Relaxed structures from a DFT study of O on C's site at the Si core of the basal 90° Shockley partial in SiC (P63mc)

They can include metastable forms and reference structures, such as a clean host or a free molecule. Learned potentials proposed many of the starting structures, and made any amorphous part.

The defect in the dipole's cell (C447OSi448), relaxed in r2SCAN:
896
Lattice="19.5527 -20.1928 -1.5565 17.7566 20.1928 1.5522 0 0 12.3107" pbc="T T T"
Si 8.972 -2.388 -0.184
C 8.886 -5.506 -0.062
C 30.254 -5.321 -0.053
Si 30.347 -2.151 -0.069
C 17.593 -17.948 -0.001
Si 19.384 -17.333 -0.003
C 19.464 -15.441 -0.004
Si 15.945 -14.788 0
Si 21.251 -14.82 -0.009
C 15.972 -12.899 -0.004
C 21.287 -12.919 -0.012
Si 14.207 -12.273 -0.004
Si 19.517 -12.281 -0.01
Si 24.853 -12.314 -0.023
C 14.204 -10.4 -0.007
C 19.521 -10.391 -0.011
C 24.862 -10.405 -0.02
Si 12.428 -9.791 -0.008
Si 17.742 -9.762 -0.008
Si 23.081 -9.759 -0.015
Si 28.429 -9.77 -0.024
C 12.409 -7.917 -0.015
C 17.717 -7.87 -0.009
C 23.067 -7.85 -0.014
C 28.434 -7.845 -0.02
Si 8.88 -7.355 -0.033
Si 14.168 -7.281 -0.009
Si 19.486 -7.24 -0.011
Si 24.848 -7.209 -0.016
Si 30.231 -7.224 -0.037
C 14.126 -5.405 -0.008
C 19.431 -5.351 -0.011
C 24.813 -5.299 -0.015
Si 10.641 -4.888 -0.018
Si 5.405 -4.814 -0.021
Si 15.871 -4.747 -0.007
Si 21.195 -4.708 -0.014
Si 32.07 -4.697 -0.022
Si 26.599 -4.641 0.013
C 10.65 -3.057 -0.009
C 5.487 -2.927 -0.018
C 15.771 -2.856 -0.001
C 21.081 -2.812 -0.018
C 32.149 -2.791 -0.022
Si 13.986 -2.254 0.002
Si 3.786 -2.239 0.012
Si 19.263 -2.198 -0.009
Si 24.626 -2.127 -0.004
C 13.785 -0.366 0.026
C 19.057 -0.313 -0.005
C 35.997 -0.297 0.011
C 26.527 -2.707 0.059
C 4.054 -0.346 0.075
Si 5.933 0.242 0.125
Si 11.991 0.228 0.07
Si 27.175 0.521 0.364
Si 9.406 0.203 1.202
C 8.069 -3.03 1.363
C 29.343 -2.885 1.409
Si 25.082 0.525 1.396
C 8.97 2.094 1.413
C 20.242 -17.974 1.54
Si 16.786 -17.26 1.542
C 22.126 -15.464 1.532
C 16.835 -15.391 1.54
Si 23.925 -14.851 1.522
Si 18.605 -14.785 1.535
C 13.328 -12.879 1.537
C 18.633 -12.896 1.531
C 23.955 -12.941 1.52
Si 16.861 -12.274 1.532
Si 22.181 -12.295 1.526
C 11.548 -10.411 1.532
C 16.86 -10.392 1.53
C 22.189 -10.396 1.526
C 27.536 -10.416 1.516
Si 9.771 -9.809 1.528
Si 15.083 -9.773 1.531
Si 20.407 -9.76 1.529
Si 25.753 -9.766 1.52
C 9.762 -7.945 1.514
C 15.06 -7.891 1.528
C 20.386 -7.862 1.529
C 25.746 -7.852 1.522
Si 11.526 -7.325 1.529
Si 16.821 -7.254 1.53
Si 22.161 -7.229 1.526
Si 27.528 -7.215 1.524
C 6.253 -5.458 1.516
C 11.506 -5.464 1.531
C 16.768 -5.37 1.531
C 22.11 -5.335 1.526
C 27.518 -5.314 1.53
Si 8.026 -4.879 1.458
Si 13.238 -4.787 1.53
Si 18.522 -4.725 1.529
Si 23.882 -4.684 1.524
Si 29.336 -4.724 1.483
C 2.883 -2.87 1.542
C 13.165 -2.896 1.541
C 18.409 -2.832 1.531
C 23.765 -2.789 1.525
Si 6.37 -2.36 1.527
Si 11.394 -2.312 1.526
Si 16.608 -2.216 1.54
Si 21.933 -2.178 1.527
Si 33.081 -2.153 1.536
C 21.695 -0.295 1.528
Si 19.896 0.327 1.538
Si 35.161 0.355 1.541
C 14.384 2.178 1.548
C 19.728 2.22 1.541
Si 5.186 2.796 1.546
Si 10.755 2.756 1.514
Si 16.156 2.822 1.544
Si 21.473 2.862 1.54
C 5.252 4.696 1.536
C 10.69 4.658 1.528
C 16.069 4.712 1.54
C 21.399 4.747 1.546
Si 7.059 5.305 1.507
Si 12.471 5.315 1.536
Si 17.84 5.355 1.542
C 7.078 7.226 1.523
C 12.445 7.226 1.536
C 17.798 7.251 1.542
Si 10.655 7.851 1.532
Si 16.013 7.871 1.54
Si 21.342 7.886 1.546
C 10.657 9.768 1.533
C 16.005 9.767 1.54
C 21.327 9.764 1.543
C 26.644 9.772 1.543
Si 14.226 10.405 1.538
Si 19.556 10.397 1.542
Si 24.867 10.38 1.543
C 24.864 12.248 1.536
C 14.245 12.314 1.54
C 19.568 12.288 1.542
Si 16.033 12.935 1.542
Si 21.344 12.898 1.541
C 16.085 14.831 1.547
C 21.385 14.78 1.543
Si 17.883 15.453 1.548
Si 27.604 -2.147 1.567
C 11.155 -0.422 1.592
C 1.345 -0.314 1.556
C 16.392 -0.331 1.556
C 33.313 -0.245 1.555
Si 29.966 0.106 1.648
Si 3.154 0.303 1.571
Si 14.571 0.285 1.582
C 3.358 2.195 1.554
C 30.118 2.175 1.618
C 24.92 2.378 1.554
Si 31.867 2.883 1.569
Si 26.676 2.975 1.61
C 26.672 4.834 1.584
C 31.926 4.777 1.559
Si 23.15 5.4 1.555
Si 28.434 5.446 1.561
C 23.119 7.279 1.551
C 28.428 7.314 1.552
Si 26.653 7.91 1.555
C 17.993 17.352 1.558
Si 16.241 17.999 1.555
C 28.116 -0.296 1.726
C 6.744 -0.524 1.76
C 8.276 -0.528 2.472
Si 8.806 -2.359 2.906
Si 30.267 -2.115 2.854
Si 8.88 -7.342 3.048
C 8.875 -5.481 3.021
Si 24.674 -2.132 3.034
C 24.42 -0.245 2.997
Si 22.561 0.356 3.046
Si 7.944 2.717 2.972
C 7.957 4.64 3.025
C 17.602 -17.946 3.083
Si 19.388 -17.33 3.082
C 19.465 -15.438 3.075
Si 15.962 -14.76 3.08
Si 21.251 -14.817 3.071
C 15.981 -12.882 3.075
C 21.287 -12.917 3.067
Si 14.21 -12.27 3.077
Si 19.517 -12.279 3.071
Si 24.856 -12.315 3.057
C 14.206 -10.399 3.072
C 19.52 -10.39 3.07
C 24.863 -10.406 3.061
Si 12.43 -9.794 3.07
Si 17.741 -9.762 3.071
Si 23.081 -9.76 3.064
Si 28.429 -9.767 3.058
C 12.415 -7.926 3.063
C 17.716 -7.871 3.069
C 23.068 -7.851 3.065
C 28.434 -7.842 3.063
Si 14.17 -7.282 3.066
Si 19.485 -7.241 3.068
Si 24.849 -7.21 3.061
Si 30.226 -7.211 3.061
C 14.129 -5.406 3.065
C 19.429 -5.352 3.069
C 24.816 -5.302 3.06
C 30.239 -5.297 3.054
Si 5.405 -4.819 3.065
Si 10.615 -4.832 3.051
Si 15.87 -4.745 3.07
Si 21.193 -4.71 3.065
Si 32.051 -4.666 3.057
Si 26.603 -4.643 3.063
C 5.492 -2.941 3.074
C 10.572 -2.937 3.057
C 15.768 -2.852 3.076
C 21.075 -2.818 3.065
C 26.548 -2.713 3.064
C 32.113 -2.742 3.055
Si 3.782 -2.248 3.082
Si 13.977 -2.248 3.085
Si 19.26 -2.2 3.071
C 13.699 -0.366 3.139
C 3.972 -0.35 3.113
C 19.047 -0.315 3.07
C 36.005 -0.291 3.085
Si 5.766 0.239 3.148
Si 0.511 0.328 3.099
Si 17.248 0.311 3.084
Si 32.738 0.526 3.137
C 6.071 2.13 3.069
C 11.664 2.119 3.085
C 17.073 2.204 3.08
C 22.361 2.243 3.081
C 32.792 2.361 3.11
Si 2.496 2.833 3.097
Si 13.455 2.782 3.088
Si 18.828 2.843 3.078
Si 24.078 2.925 3.102
Si 29.298 2.983 3.103
C 13.379 4.681 3.078
C 18.743 4.73 3.08
C 24.035 4.797 3.104
C 29.31 4.842 3.094
Si 9.761 5.277 3.062
Si 15.159 5.335 3.08
Si 20.503 5.372 3.083
Si 25.788 5.438 3.114
Si 31.075 5.441 3.093
C 9.759 7.205 3.07
C 15.123 7.239 3.079
C 20.463 7.261 3.084
C 25.772 7.306 3.097
Si 7.978 7.859 3.065
Si 13.334 7.86 3.077
Si 18.683 7.879 3.081
Si 23.995 7.9 3.089
Si 29.311 7.918 3.09
C 13.331 9.767 3.077
C 18.67 9.766 3.08
C 23.983 9.767 3.082
Si 11.551 10.416 3.073
Si 16.896 10.402 3.079
Si 22.21 10.389 3.081
C 11.563 12.338 3.072
C 16.914 12.301 3.079
C 22.214 12.269 3.08
Si 18.695 12.92 3.081
Si 23.988 12.866 3.074
Si 13.357 12.957 3.078
C 18.747 14.811 3.085
C 13.396 14.863 3.081
Si 20.534 15.428 3.084
Si 15.205 15.479 3.083
C 15.304 17.385 3.089
Si 18.906 17.982 3.096
Si 11.821 0.219 3.187
C 27.549 2.356 3.155
O 31.122 0.304 3.34
Si 27.929 0.54 3.41
Si 8.339 0.212 4.294
C 8.055 -3.009 4.497
C 29.315 -2.61 4.54
C 8.798 2.08 4.503
C 20.244 -17.974 4.618
C 22.126 -15.463 4.608
C 16.813 -15.423 4.617
Si 18.593 -14.801 4.615
Si 23.924 -14.85 4.599
C 13.324 -12.877 4.619
C 18.626 -12.906 4.61
C 23.955 -12.94 4.597
Si 16.86 -12.272 4.615
Si 22.181 -12.294 4.604
C 11.548 -10.409 4.61
C 16.86 -10.391 4.612
C 22.189 -10.395 4.605
C 27.536 -10.414 4.594
Si 9.771 -9.809 4.603
Si 15.083 -9.771 4.611
Si 20.408 -9.758 4.608
Si 25.758 -9.758 4.598
C 9.762 -7.946 4.587
C 15.059 -7.888 4.607
C 20.388 -7.859 4.607
C 25.755 -7.836 4.6
Si 11.525 -7.323 4.593
Si 16.82 -7.254 4.608
Si 22.165 -7.225 4.604
Si 27.539 -7.184 4.601
C 6.254 -5.464 4.598
C 11.504 -5.459 4.584
C 16.767 -5.37 4.609
C 22.118 -5.328 4.604
C 27.525 -5.251 4.609
Si 8.017 -4.87 4.557
Si 13.244 -4.798 4.604
Si 18.522 -4.726 4.608
Si 23.895 -4.675 4.598
Si 29.326 -4.599 4.573
C 2.886 -2.865 4.622
C 13.179 -2.918 4.613
C 18.408 -2.833 4.61
C 23.802 -2.772 4.59
Si 11.412 -2.365 4.627
Si 6.374 -2.3 4.61
Si 16.609 -2.216 4.615
Si 21.946 -2.176 4.597
Si 27.381 -2.073 4.647
Si 33.101 -2.149 4.586
C 1.362 -0.314 4.647
C 16.405 -0.331 4.622
C 21.697 -0.296 4.576
C 33.41 -0.256 4.645
Si 14.596 0.287 4.639
Si 19.895 0.327 4.599
Si 25.146 0.386 4.588
Si 35.202 0.353 4.644
Si 30.018 0.643 4.556
C 3.373 2.189 4.639
C 14.4 2.18 4.622
C 19.724 2.219 4.615
C 24.971 2.282 4.632
Si 10.685 2.684 4.598
Si 5.207 2.781 4.63
Si 16.164 2.825 4.619
Si 21.468 2.863 4.616
C 10.657 4.618 4.608
C 5.26 4.686 4.617
C 16.074 4.714 4.618
C 21.397 4.749 4.622
C 31.95 4.839 4.639
Si 7.067 5.292 4.587
Si 12.454 5.295 4.614
Si 17.842 5.357 4.619
Si 23.145 5.413 4.63
Si 28.432 5.446 4.642
C 7.081 7.218 4.601
C 12.436 7.215 4.614
C 17.8 7.252 4.619
C 23.116 7.288 4.628
C 28.429 7.315 4.631
Si 10.653 7.852 4.61
Si 16.014 7.872 4.617
Si 21.34 7.889 4.623
Si 26.653 7.911 4.632
C 10.656 9.769 4.611
C 16.005 9.768 4.617
C 21.326 9.766 4.62
C 26.643 9.772 4.62
Si 14.227 10.408 4.615
Si 19.555 10.397 4.619
Si 24.867 10.382 4.62
C 14.245 12.317 4.614
C 19.568 12.288 4.619
C 24.864 12.253 4.613
Si 16.034 12.937 4.617
Si 21.343 12.897 4.619
C 16.085 14.834 4.618
C 21.384 14.779 4.621
Si 17.883 15.455 4.623
C 17.995 17.355 4.632
Si 16.243 18.003 4.628
C 6.593 -0.404 4.689
Si 3.183 0.299 4.671
C 30.143 2.459 4.679
Si 26.684 2.964 4.678
Si 31.911 2.981 4.651
C 26.671 4.826 4.655
C 11.024 -0.535 4.836
C 26.945 -0.224 4.785
C 9.482 -0.556 5.514
Si 8.972 -2.388 5.971
Si 21.249 -14.822 6.148
C 21.285 -12.92 6.144
Si 19.514 -12.284 6.148
Si 24.854 -12.312 6.134
C 19.52 -10.393 6.147
C 24.864 -10.401 6.138
Si 12.427 -9.79 6.148
Si 17.742 -9.762 6.149
Si 23.083 -9.756 6.142
Si 28.431 -9.763 6.132
C 12.408 -7.917 6.14
C 17.717 -7.87 6.147
C 23.072 -7.846 6.143
C 28.438 -7.833 6.135
Si 8.88 -7.355 6.123
Si 14.168 -7.282 6.147
Si 19.486 -7.239 6.146
Si 24.854 -7.201 6.14
Si 30.229 -7.202 6.121
C 8.886 -5.506 6.094
C 14.126 -5.405 6.148
C 19.431 -5.35 6.146
C 24.824 -5.289 6.142
C 30.253 -5.281 6.107
Si 10.641 -4.888 6.138
Si 5.405 -4.814 6.135
Si 15.87 -4.747 6.149
Si 21.196 -4.707 6.142
Si 32.071 -4.677 6.127
C 10.65 -3.057 6.147
C 5.487 -2.927 6.138
C 21.081 -2.812 6.139
C 32.154 -2.765 6.121
Si 19.263 -2.198 6.146
Si 30.364 -2.097 6.073
C 19.057 -0.313 6.149
C 24.252 -0.264 6.09
C 30.659 -0.2 6.087
Si 22.501 0.348 6.121
C 11.691 2.12 6.141
C 22.354 2.243 6.15
Si 7.956 2.721 6.091
C 7.96 4.643 6.125
Si 9.761 5.281 6.142
C 9.759 7.208 6.148
Si 7.978 7.86 6.143
Si 11.553 10.414 6.15
C 11.568 12.332 6.149
Si 13.359 12.959 6.15
C 13.399 14.866 6.147
C 17.588 -17.959 6.155
Si 19.379 -17.337 6.156
C 19.46 -15.445 6.152
Si 15.944 -14.787 6.156
C 15.972 -12.899 6.152
Si 14.207 -12.269 6.155
C 14.204 -10.397 6.15
Si 26.613 -4.62 6.17
C 15.77 -2.856 6.154
C 26.561 -2.684 6.226
Si 13.986 -2.254 6.158
Si 3.787 -2.239 6.167
Si 24.642 -2.122 6.155
C 13.784 -0.366 6.182
C 4.055 -0.346 6.23
C 36.029 -0.298 6.171
Si 11.991 0.228 6.226
Si 0.512 0.327 6.179
Si 17.242 0.311 6.164
Si 32.523 0.392 6.153
C 6.102 2.139 6.186
C 17.071 2.204 6.161
C 32.713 2.274 6.176
C 27.525 2.359 6.239
Si 2.495 2.836 6.174
Si 13.467 2.794 6.152
Si 18.829 2.84 6.157
Si 24.074 2.93 6.155
Si 34.498 2.882 6.173
Si 29.268 2.985 6.217
C 13.384 4.688 6.153
C 18.743 4.729 6.159
C 24.034 4.799 6.162
C 29.294 4.846 6.195
Si 15.162 5.339 6.154
Si 20.504 5.371 6.161
Si 25.789 5.438 6.188
Si 31.066 5.443 6.179
C 15.124 7.241 6.155
C 20.464 7.261 6.162
C 25.772 7.306 6.174
Si 13.334 7.86 6.151
Si 18.683 7.879 6.159
Si 23.996 7.9 6.167
Si 29.309 7.922 6.17
C 13.332 9.766 6.151
C 18.67 9.766 6.158
C 23.983 9.767 6.16
Si 16.896 10.402 6.156
Si 22.21 10.388 6.159
C 16.914 12.302 6.155
C 22.214 12.269 6.157
Si 18.695 12.92 6.158
Si 23.988 12.864 6.154
C 18.747 14.812 6.16
Si 20.534 15.43 6.162
Si 15.21 15.477 6.155
C 15.313 17.377 6.159
Si 18.908 17.982 6.175
Si 5.933 0.242 6.28
Si 27.186 0.538 6.526
Si 9.405 0.203 7.358
C 8.069 -3.03 7.519
Si 8.026 -4.879 7.614
C 29.452 -2.754 7.646
Si 25.087 0.529 7.554
C 8.97 2.094 7.569
C 20.236 -17.978 7.697
C 22.123 -15.466 7.688
C 16.81 -15.428 7.693
Si 23.923 -14.852 7.678
Si 18.588 -14.804 7.69
C 13.327 -12.881 7.694
C 18.625 -12.909 7.687
C 23.954 -12.941 7.675
Si 16.858 -12.278 7.689
Si 22.18 -12.295 7.682
C 11.548 -10.412 7.69
C 16.859 -10.395 7.687
C 22.19 -10.395 7.681
C 27.538 -10.411 7.671
Si 9.771 -9.81 7.684
Si 15.083 -9.774 7.689
Si 20.407 -9.76 7.684
Si 25.759 -9.757 7.675
C 9.762 -7.945 7.67
C 15.06 -7.891 7.685
C 20.388 -7.861 7.684
C 25.758 -7.835 7.677
Si 11.526 -7.326 7.685
Si 16.821 -7.254 7.686
Si 22.164 -7.226 7.681
Si 27.545 -7.19 7.678
C 6.253 -5.458 7.672
C 11.505 -5.465 7.686
C 16.768 -5.37 7.687
C 22.113 -5.332 7.681
C 27.552 -5.269 7.686
Si 13.238 -4.787 7.686
Si 18.522 -4.725 7.685
Si 23.887 -4.679 7.679
Si 29.379 -4.653 7.661
C 2.884 -2.871 7.697
C 13.165 -2.896 7.697
C 18.408 -2.832 7.686
C 23.772 -2.784 7.679
Si 6.369 -2.36 7.683
Si 11.393 -2.312 7.682
Si 16.607 -2.216 7.695
Si 21.936 -2.177 7.681
Si 33.109 -2.168 7.676
Si 27.658 -2.095 7.744
C 11.155 -0.422 7.747
C 1.349 -0.316 7.717
C 16.392 -0.331 7.711
C 21.699 -0.294 7.678
C 33.368 -0.274 7.676
Si 3.156 0.302 7.729
Si 14.571 0.285 7.737
Si 19.898 0.328 7.691
Si 35.17 0.343 7.695
Si 29.932 0.401 7.695
C 3.359 2.194 7.712
C 14.384 2.178 7.704
C 19.73 2.22 7.695
C 30.091 2.296 7.736
C 24.918 2.381 7.709
Si 5.187 2.796 7.703
Si 10.755 2.756 7.669
Si 16.156 2.822 7.699
Si 21.475 2.863 7.694
Si 31.864 2.904 7.721
C 5.253 4.696 7.692
C 10.69 4.659 7.684
C 16.07 4.713 7.696
C 21.4 4.747 7.701
C 26.669 4.845 7.74
C 31.926 4.788 7.713
Si 7.059 5.306 7.663
Si 12.471 5.316 7.692
Si 17.84 5.356 7.697
Si 23.152 5.4 7.71
Si 28.426 5.467 7.727
C 7.078 7.227 7.679
C 12.444 7.227 7.692
C 17.798 7.252 7.697
C 23.121 7.28 7.706
C 28.426 7.328 7.713
Si 10.655 7.853 7.688
Si 16.013 7.872 7.695
Si 21.343 7.886 7.701
Si 26.65 7.915 7.712
C 10.656 9.771 7.689
C 16.004 9.768 7.694
C 21.328 9.764 7.698
C 26.642 9.775 7.699
Si 14.226 10.407 7.691
Si 19.556 10.397 7.697
Si 24.865 10.381 7.698
C 24.863 12.249 7.692
C 14.245 12.316 7.689
C 19.568 12.288 7.697
Si 16.034 12.935 7.693
Si 21.344 12.898 7.697
C 16.086 14.831 7.694
C 21.385 14.78 7.698
Si 17.884 15.452 7.7
C 17.997 17.349 7.708
Si 16.247 17.999 7.704
Si 26.668 2.989 7.769
C 6.744 -0.524 7.915
C 28.163 -0.24 7.894
C 8.276 -0.529 8.627
Si 8.806 -2.359 9.062
C 24.412 -0.241 9.149
Si 7.945 2.717 9.127
C 17.578 -17.96 9.233
Si 19.37 -17.338 9.232
C 19.456 -15.445 9.229
Si 15.952 -14.779 9.233
Si 21.245 -14.821 9.225
C 15.978 -12.895 9.23
C 21.283 -12.92 9.221
Si 14.209 -12.277 9.234
Si 19.512 -12.285 9.225
Si 24.856 -12.314 9.211
C 14.206 -10.404 9.229
C 19.519 -10.394 9.224
C 24.865 -10.402 9.214
Si 12.431 -9.795 9.227
Si 17.741 -9.764 9.226
Si 23.083 -9.758 9.219
Si 28.431 -9.764 9.212
C 12.416 -7.927 9.219
C 17.716 -7.872 9.224
C 23.072 -7.847 9.219
C 28.438 -7.835 9.218
Si 8.88 -7.342 9.203
Si 14.17 -7.283 9.222
Si 19.485 -7.241 9.223
Si 24.854 -7.203 9.216
Si 30.23 -7.209 9.214
C 8.875 -5.482 9.177
C 14.129 -5.406 9.221
C 19.429 -5.352 9.223
C 24.825 -5.294 9.214
C 30.256 -5.292 9.214
Si 5.405 -4.82 9.221
Si 10.614 -4.832 9.206
Si 15.87 -4.745 9.226
Si 21.193 -4.709 9.219
Si 32.08 -4.697 9.216
Si 26.615 -4.627 9.215
C 5.492 -2.942 9.23
C 10.572 -2.938 9.212
C 15.767 -2.852 9.231
C 21.075 -2.817 9.218
C 32.176 -2.801 9.223
C 26.564 -2.694 9.213
Si 3.781 -2.249 9.238
Si 13.977 -2.247 9.24
Si 19.26 -2.199 9.225
Si 24.677 -2.125 9.188
Si 30.405 -2.115 9.196
C 19.048 -0.315 9.223
C 30.821 -0.251 9.179
C 36 -0.298 9.245
Si 17.248 0.311 9.238
Si 22.557 0.357 9.2
Si 32.562 0.363 9.227
C 6.072 2.129 9.225
C 11.664 2.119 9.24
C 17.073 2.205 9.235
C 22.359 2.244 9.236
C 32.716 2.258 9.249
Si 13.455 2.782 9.243
Si 18.828 2.843 9.232
Si 34.49 2.876 9.245
C 7.957 4.64 9.18
C 13.379 4.681 9.233
C 18.743 4.73 9.235
Si 9.761 5.278 9.217
Si 15.159 5.336 9.235
Si 20.503 5.372 9.238
C 9.759 7.206 9.225
C 15.123 7.24 9.234
C 20.464 7.261 9.239
Si 7.979 7.861 9.22
Si 13.333 7.862 9.232
Si 18.683 7.879 9.236
Si 23.995 7.9 9.246
C 13.33 9.769 9.231
C 18.67 9.766 9.235
C 23.982 9.767 9.238
Si 11.551 10.419 9.227
Si 16.896 10.402 9.233
Si 22.21 10.389 9.237
C 11.564 12.344 9.224
C 16.914 12.301 9.233
C 22.214 12.269 9.235
Si 18.695 12.92 9.236
Si 23.987 12.866 9.23
Si 13.36 12.956 9.227
C 18.747 14.81 9.239
C 13.404 14.858 9.225
Si 20.534 15.427 9.239
Si 15.214 15.472 9.235
C 15.321 17.372 9.239
C 3.972 -0.351 9.271
C 13.699 -0.366 9.294
Si 5.766 0.239 9.305
Si 11.821 0.219 9.342
Si 0.505 0.323 9.258
C 27.534 2.373 9.314
Si 2.492 2.831 9.253
Si 24.078 2.924 9.26
Si 29.284 2.994 9.276
C 24.035 4.796 9.261
C 29.305 4.847 9.257
Si 25.787 5.44 9.274
Si 31.073 5.438 9.254
C 25.771 7.307 9.255
Si 29.311 7.917 9.252
Si 18.906 17.98 9.251
Si 27.879 0.558 9.602
Si 8.34 0.212 10.449
Si 29.965 0.526 10.648
C 23.954 -12.941 10.75
C 27.536 -10.416 10.747
C 9.763 -7.948 10.742
Si 11.525 -7.324 10.748
C 11.504 -5.459 10.739
Si 8.017 -4.87 10.713
Si 29.329 -4.62 10.739
C 8.055 -3.009 10.652
C 23.797 -2.772 10.739
C 29.325 -2.648 10.712
Si 21.944 -2.175 10.75
C 21.693 -0.295 10.73
C 8.798 2.08 10.658
Si 7.066 5.292 10.742
C 20.236 -17.975 10.769
C 22.123 -15.464 10.761
C 16.808 -15.43 10.772
Si 23.923 -14.851 10.752
Si 18.588 -14.805 10.769
C 13.324 -12.894 10.772
C 18.625 -12.909 10.766
Si 16.858 -12.277 10.768
Si 22.18 -12.295 10.757
C 11.549 -10.413 10.765
C 16.859 -10.395 10.766
C 22.189 -10.395 10.757
Si 9.773 -9.812 10.759
Si 15.083 -9.773 10.765
Si 20.408 -9.759 10.76
Si 25.758 -9.759 10.753
C 15.059 -7.889 10.762
C 20.388 -7.859 10.76
C 25.754 -7.837 10.756
Si 16.82 -7.254 10.763
Si 22.164 -7.225 10.758
Si 27.538 -7.189 10.757
C 6.253 -5.464 10.753
C 16.767 -5.37 10.764
C 22.117 -5.328 10.757
C 27.524 -5.256 10.764
Si 13.244 -4.798 10.76
Si 18.522 -4.725 10.762
Si 23.893 -4.675 10.751
C 2.885 -2.865 10.778
C 13.179 -2.918 10.768
C 18.408 -2.833 10.764
Si 11.412 -2.365 10.782
Si 6.374 -2.301 10.765
Si 16.609 -2.216 10.77
Si 33.114 -2.175 10.764
Si 27.369 -2.08 10.809
C 6.594 -0.405 10.845
C 1.355 -0.316 10.806
C 16.406 -0.331 10.777
C 33.355 -0.281 10.785
Si 3.179 0.298 10.828
Si 14.596 0.287 10.794
Si 19.893 0.327 10.753
Si 35.153 0.342 10.784
Si 25.12 0.379 10.752
C 3.371 2.188 10.794
C 14.4 2.18 10.777
C 19.723 2.219 10.77
C 24.966 2.278 10.792
C 30.15 2.374 10.801
Si 10.685 2.683 10.753
Si 5.206 2.781 10.785
Si 16.164 2.825 10.774
Si 21.466 2.863 10.772
Si 31.896 2.935 10.791
Si 26.68 2.964 10.845
C 10.657 4.618 10.763
C 5.259 4.685 10.771
C 16.074 4.714 10.773
C 21.396 4.749 10.777
C 26.669 4.825 10.817
C 31.944 4.807 10.789
Si 12.454 5.296 10.769
Si 17.842 5.357 10.774
Si 23.144 5.412 10.787
Si 28.436 5.429 10.812
C 7.081 7.219 10.755
C 12.437 7.216 10.769
C 17.8 7.252 10.774
C 23.115 7.287 10.784
C 28.43 7.303 10.794
Si 10.653 7.852 10.764
Si 16.014 7.872 10.772
Si 21.34 7.889 10.778
Si 26.654 7.907 10.791
C 10.656 9.769 10.764
C 16.006 9.768 10.772
C 21.326 9.766 10.776
C 26.644 9.769 10.777
Si 14.228 10.406 10.769
Si 19.555 10.397 10.775
Si 24.868 10.381 10.775
C 14.247 12.314 10.767
C 19.566 12.288 10.775
C 24.865 12.252 10.769
Si 16.035 12.934 10.772
Si 21.342 12.897 10.775
C 16.088 14.829 10.774
C 21.383 14.779 10.777
Si 17.885 15.453 10.779
C 17.997 17.352 10.788
Si 16.246 17.998 10.786
C 26.892 -0.246 10.948
C 11.024 -0.535 10.992
C 9.482 -0.556 11.669
C 30.635 -0.264 12.246
Si 7.956 2.721 12.246
C 24.231 -0.27 12.253
Si 0.496 0.327 12.332
Si 17.242 0.311 12.319
Si 22.49 0.346 12.281
Si 32.473 0.373 12.298
C 6.102 2.139 12.34
C 11.691 2.12 12.296
C 17.07 2.204 12.316
C 22.35 2.243 12.307
C 32.703 2.256 12.328
Si 2.49 2.835 12.326
Si 13.467 2.794 12.307
Si 18.828 2.84 12.313
Si 24.072 2.928 12.313
Si 34.485 2.873 12.326
C 7.96 4.643 12.279
C 13.384 4.688 12.308
C 18.743 4.728 12.314
C 24.031 4.797 12.319
Si 9.761 5.281 12.297
Si 15.162 5.339 12.31
Si 20.503 5.371 12.317
Si 25.787 5.434 12.347
Si 31.067 5.417 12.332
C 9.76 7.208 12.302
C 15.125 7.24 12.31
C 20.463 7.261 12.317
C 25.771 7.303 12.331
Si 7.978 7.859 12.297
Si 13.335 7.859 12.307
Si 18.683 7.878 12.314
Si 23.995 7.899 12.323
Si 29.312 7.916 12.326
C 13.334 9.764 12.307
C 18.67 9.766 12.314
C 23.983 9.766 12.315
Si 11.554 10.409 12.303
Si 16.896 10.402 12.312
Si 22.21 10.388 12.314
C 11.572 12.322 12.3
C 16.913 12.302 12.313
C 22.214 12.268 12.313
Si 13.363 12.948 12.308
Si 18.695 12.92 12.315
Si 23.988 12.863 12.309
C 13.409 14.847 12.311
C 18.746 14.812 12.318
Si 20.533 15.43 12.318
Si 15.216 15.469 12.315
C 15.325 17.368 12.323
Si 18.906 17.981 12.333
C 27.529 2.335 12.395
Si 29.296 2.885 12.384
C 29.307 4.783 12.352
